Relaxed structures: Pm-3m LaMg(100) on Fm-3m Au(111)

7 cells of LaMg(100) on 15 of Au(111), with [012] along [01-1]; the film is strained by +1.9% and −2.0% in the plane and +0.0% along its normal. The learned potential PET-MAD placed the film on the substrate, for up to three pairs of terminations. DFT then relaxed up to 6 Å on each side of the interface, with the rest of the substrate held and the rest of the film rigid, and the same atoms of each slab alone.

The interface (75 Au, 21 La and 21 Mg atoms), relaxed in r2SCAN+rVV10:
117
Lattice="-4.361 -7.5535 0 10.1757 -7.5535 0 0 0 35.84" pbc="T T F"
Au 5.816 -13.431 6.843
Au 1.455 -10.913 6.843
Au 4.363 -10.913 6.843
Au 7.27 -10.913 6.843
Au -2.906 -8.396 6.843
Au 0.002 -8.396 6.843
Au 2.909 -8.396 6.843
Au 5.816 -8.396 6.843
Au 8.724 -8.396 6.843
Au -1.452 -5.878 6.843
Au 1.455 -5.878 6.843
Au 4.362 -5.878 6.843
Au 7.27 -5.878 6.843
Au 0.001 -3.36 6.843
Au 2.909 -3.36 6.843
Au 4.361 -12.593 9.27
Au 0 -10.075 9.27
Au 2.908 -10.075 9.27
Au 5.815 -10.075 9.27
Au -1.454 -7.558 9.27
Au 1.454 -7.558 9.27
Au 4.361 -7.558 9.27
Au 7.269 -7.558 9.27
Au -2.907 -5.04 9.27
Au 0 -5.04 9.27
Au 2.908 -5.04 9.27
Au 5.815 -5.04 9.27
Au -1.454 -2.522 9.27
Au 1.454 -2.522 9.27
Au 0 -0.004 9.27
Au 2.907 -11.75 11.641
Au 5.815 -11.75 11.641
Au -1.454 -9.232 11.641
Au 1.454 -9.232 11.641
Au 4.361 -9.232 11.641
Au 7.268 -9.232 11.641
Au -2.907 -6.714 11.641
Au 0 -6.714 11.641
Au 2.907 -6.714 11.641
Au 5.815 -6.714 11.641
Au 8.722 -6.714 11.641
Au -1.454 -4.196 11.641
Au 1.454 -4.196 11.641
Au 4.361 -4.196 11.641
Au 0 -1.679 11.641
Au 0.102 -8.232 13.885
Au 1.38 -10.91 14.009
Au 4.375 -10.886 14.017
Au 7.223 -10.87 13.951
Au 3.011 -8.43 13.993
Au 5.901 -8.355 14.033
Au 4.448 -5.873 14.041
Au 1.643 -5.824 14.049
Au 7.387 -5.839 13.993
Au -0.055 -3.296 13.96
Au 2.918 -3.275 14.028
Au 5.86 -13.44 14.063
Au -2.85 -8.303 14.068
Au -1.365 -5.776 14.1
Au 8.763 -8.367 14.366
Au 2.794 -10.404 16.32
Au -0.498 -9.059 16.317
Au 6.148 -6.622 16.269
Au 1.234 -2.533 16.266
Au 0.375 -5.466 16.443
Au 5.262 -12.111 16.459
Au 2.115 -7.626 16.46
Au -2.67 -6.535 16.451
Au 5.604 -9.374 16.686
La -1.851 -3.332 16.679
La 3.712 -4.57 16.78
Au 9.596 -8.055 17.19
Au 2.842 -12.547 18.24
Au 4.262 -7.198 18.255
Au 1.008 -9.803 18.453
Au 1.091 -3.924 18.743
Au -1.308 -5.637 18.757
La -2.039 -8.735 18.864
La 7.177 -7.88 18.983
La 5.841 -13.275 19.127
La 3.957 -9.982 19.234
La 1.408 -6.882 19.313
Mg 2.859 -12.659 21.026
Mg 4.425 -6.878 20.979
Mg 0.846 -9.883 21.086
Mg 2.312 -4.028 21.119
Mg 6.931 -10.673 21.192
Mg -0.292 -1.042 21.191
Mg -1.469 -6.171 21.326
La 5.854 -13.279 23.124
La 3.861 -9.981 23.117
La 7.094 -7.873 23.172
La 1.586 -6.909 23.185
La -1.806 -8.905 23.265
La -0.671 -3.607 23.296
La 4.831 -4.661 23.433
Mg 3.284 -12.744 25.203
Mg 6.607 -10.586 25.203
Mg 1 -9.507 25.203
Mg 4.322 -7.348 25.203
Mg -1.285 -6.269 25.203
Mg 2.038 -4.111 25.203
Mg -0.247 -0.874 25.203
La 6.088 -13.286 27.191
La 3.803 -10.048 27.191
La -1.804 -8.969 27.191
La 7.126 -7.89 27.191
La 1.519 -6.811 27.191
La 4.842 -4.653 27.191
La -0.765 -3.574 27.191
Mg 3.29 -12.748 29.172
Mg 6.612 -10.59 29.172
Mg 1.005 -9.511 29.172
Mg 4.328 -7.353 29.172
Mg -1.279 -6.274 29.172
Mg 2.044 -4.115 29.172
Mg -0.241 -0.878 29.172

The strained slab of Pm-3m LaMg(100) alone (21 La and 21 Mg atoms), relaxed in r2SCAN+rVV10:
42
Lattice="-4.361 -7.5535 0 10.1757 -7.5535 0 0 0 23.04" pbc="T T F"
La 6.091 -13.162 6.684
La 3.801 -9.928 6.686
La -1.806 -8.849 6.682
La 7.127 -7.769 6.676
La 1.523 -6.692 6.681
La 4.846 -4.53 6.682
La -0.762 -3.454 6.685
Mg 3.286 -12.631 8.542
Mg 6.608 -10.463 8.54
Mg 0.995 -9.387 8.543
Mg 4.329 -7.229 8.54
Mg -1.279 -6.154 8.54
Mg 2.044 -3.996 8.54
Mg -0.25 -0.754 8.539
La 6.091 -13.163 10.456
La 3.803 -9.929 10.454
La -1.806 -8.85 10.457
La 7.128 -7.771 10.462
La 1.523 -6.692 10.458
La 4.845 -4.532 10.458
La -0.763 -3.454 10.454
Mg 3.285 -12.625 12.421
Mg 6.608 -10.467 12.421
Mg 1.001 -9.388 12.421
Mg 4.324 -7.23 12.421
Mg -1.283 -6.151 12.421
Mg 2.039 -3.993 12.421
Mg -0.245 -0.755 12.421
La 6.089 -13.167 14.409
La 3.805 -9.93 14.409
La -1.802 -8.851 14.409
La 7.128 -7.771 14.409
La 1.521 -6.692 14.409
La 4.843 -4.534 14.409
La -0.764 -3.455 14.409
Mg 3.291 -12.629 16.39
Mg 6.614 -10.471 16.39
Mg 1.007 -9.392 16.39
Mg 4.33 -7.234 16.39
Mg -1.277 -6.155 16.39
Mg 2.045 -3.997 16.39
Mg -0.239 -0.759 16.39

The interface (75 Au, 21 La and 21 Mg atoms), relaxed in r2SCAN+rVV10:
117
Lattice="-4.361 -7.5535 0 10.1757 -7.5535 0 0 0 34.56" pbc="T T F"
Au 5.816 -13.431 6.817
Au 1.455 -10.913 6.817
Au 4.363 -10.913 6.817
Au 7.27 -10.913 6.817
Au -2.906 -8.396 6.817
Au 0.002 -8.396 6.817
Au 2.909 -8.396 6.817
Au 5.816 -8.396 6.817
Au 8.724 -8.396 6.817
Au -1.452 -5.878 6.817
Au 1.455 -5.878 6.817
Au 4.362 -5.878 6.817
Au 7.27 -5.878 6.817
Au 0.001 -3.36 6.817
Au 2.909 -3.36 6.817
Au 4.361 -12.593 9.245
Au 0 -10.075 9.245
Au 2.908 -10.075 9.245
Au 5.815 -10.075 9.245
Au -1.454 -7.558 9.245
Au 1.454 -7.558 9.245
Au 4.361 -7.558 9.245
Au 7.269 -7.558 9.245
Au -2.907 -5.04 9.245
Au 0 -5.04 9.245
Au 2.908 -5.04 9.245
Au 5.815 -5.04 9.245
Au -1.454 -2.522 9.245
Au 1.454 -2.522 9.245
Au 0 -0.004 9.245
Au 2.907 -11.75 11.616
Au 5.815 -11.75 11.616
Au -1.454 -9.232 11.616
Au 1.454 -9.232 11.616
Au 4.361 -9.232 11.616
Au 7.268 -9.232 11.616
Au -2.907 -6.714 11.616
Au 0 -6.714 11.616
Au 2.907 -6.714 11.616
Au 5.815 -6.714 11.616
Au 8.722 -6.714 11.616
Au -1.454 -4.196 11.616
Au 1.454 -4.196 11.616
Au 4.361 -4.196 11.616
Au 0 -1.679 11.616
Au 5.709 -13.416 13.91
Au 8.66 -8.574 13.882
Au -2.882 -8.317 13.879
Au 7.144 -5.903 13.86
Au 3.062 -3.171 13.882
Au 4.336 -10.855 14.02
Au 5.713 -8.419 13.983
Au 0.178 -8.271 13.989
Au 1.545 -5.807 13.984
Au 0.168 -3.365 13.958
Au 7.216 -10.982 14.084
Au 1.512 -10.865 14.14
Au -1.373 -5.823 14.164
Au 4.353 -5.773 14.237
Au 2.963 -8.317 14.358
Au 10.057 -7.727 16.059
Au 7.25 -7.637 16.126
Au 3.642 -12.504 16.239
Au -1.437 -8.655 16.172
Au 2.517 -4.202 16.255
Au -1.124 -3.411 16.31
Au 6.636 -12.704 16.398
Au 1.198 -9.406 16.638
Au 1.669 -6.727 16.631
Au 3.956 -9.864 16.765
Au 4.582 -7.157 16.862
Au 5.239 -4.518 16.967
Au -1.019 -6.099 17.098
Au 6.627 -10.072 17.235
Au 0.947 -2.22 17.662
Mg 8.707 -8.757 18.173
Mg 3.578 -2.751 18.21
Mg -3.138 -7.134 18.289
Mg 6.79 -6.229 18.271
Mg 0.859 -4.754 18.28
Mg 5.024 -11.921 18.375
Mg 2.767 -8.229 18.425
La -2.105 -4.246 19.661
La -0.068 -7.568 19.8
La 3.639 -5.539 19.841
La 2.226 -10.977 19.865
La 5.655 -8.825 19.865
La 1.056 -2.188 20.587
La 4.658 -14.172 20.704
Mg 2.802 -8.19 21.837
Mg 0.599 -5.094 21.923
Mg 5.229 -11.331 21.998
Mg -0.352 -10.347 21.961
Mg -2.513 -6.909 22.017
Mg 6.1 -6.048 22.049
Mg 8.258 -9.399 22.109
La 4.635 -14.123 24.001
La 2.351 -10.886 24.001
La 5.673 -8.728 24.001
La 0.066 -7.649 24.001
La 3.389 -5.49 24.001
La -2.218 -4.411 24.001
La 1.105 -2.253 24.001
Mg 5.158 -11.426 25.969
Mg -0.449 -10.347 25.969
Mg 8.481 -9.268 25.969
Mg 2.874 -8.189 25.969
Mg -2.733 -7.11 25.969
Mg 6.196 -6.031 25.969
Mg 0.589 -4.952 25.969
La 4.638 -14.127 27.818
La 2.354 -10.89 27.818
La 5.676 -8.732 27.818
La 0.069 -7.653 27.818
La 3.392 -5.495 27.818
La -2.215 -4.416 27.818
La 1.108 -2.257 27.818

The strained slab of Pm-3m LaMg(100) alone (21 La and 21 Mg atoms), relaxed in r2SCAN+rVV10:
42
Lattice="-4.361 -7.5535 0 10.1757 -7.5535 0 0 0 23.04" pbc="T T F"
Mg 5.112 -11.473 6.568
Mg -0.495 -10.343 6.57
Mg 8.495 -9.207 6.571
Mg 2.828 -8.177 6.562
Mg -2.799 -7.141 6.571
Mg 6.246 -6.034 6.571
Mg 0.642 -4.945 6.568
La 5.662 -8.736 8.632
La 0.049 -7.644 8.639
La 3.396 -5.493 8.649
La -2.222 -4.408 8.623
La 4.626 -14.12 8.674
La 2.333 -10.88 8.652
La 1.099 -2.259 8.666
Mg 5.154 -11.417 10.634
Mg -0.461 -10.342 10.643
Mg 8.453 -9.274 10.639
Mg 2.858 -8.184 10.634
Mg -2.737 -7.099 10.643
Mg 6.181 -6.036 10.644
Mg 0.574 -4.958 10.634
La 4.624 -14.121 12.583
La 2.34 -10.884 12.583
La 5.662 -8.726 12.583
La 0.055 -7.647 12.583
La 3.378 -5.489 12.583
La -2.229 -4.41 12.583
La 1.094 -2.252 12.583
Mg 5.147 -11.425 14.551
Mg -0.46 -10.345 14.551
Mg 8.47 -9.266 14.551
Mg 2.863 -8.187 14.551
Mg -2.745 -7.108 14.551
Mg 6.185 -6.029 14.551
Mg 0.578 -4.95 14.551
La 4.627 -14.126 16.401
La 2.343 -10.888 16.401
La 5.665 -8.73 16.401
La 0.058 -7.651 16.401
La 3.381 -5.493 16.401
La -2.226 -4.414 16.401
La 1.097 -2.256 16.401
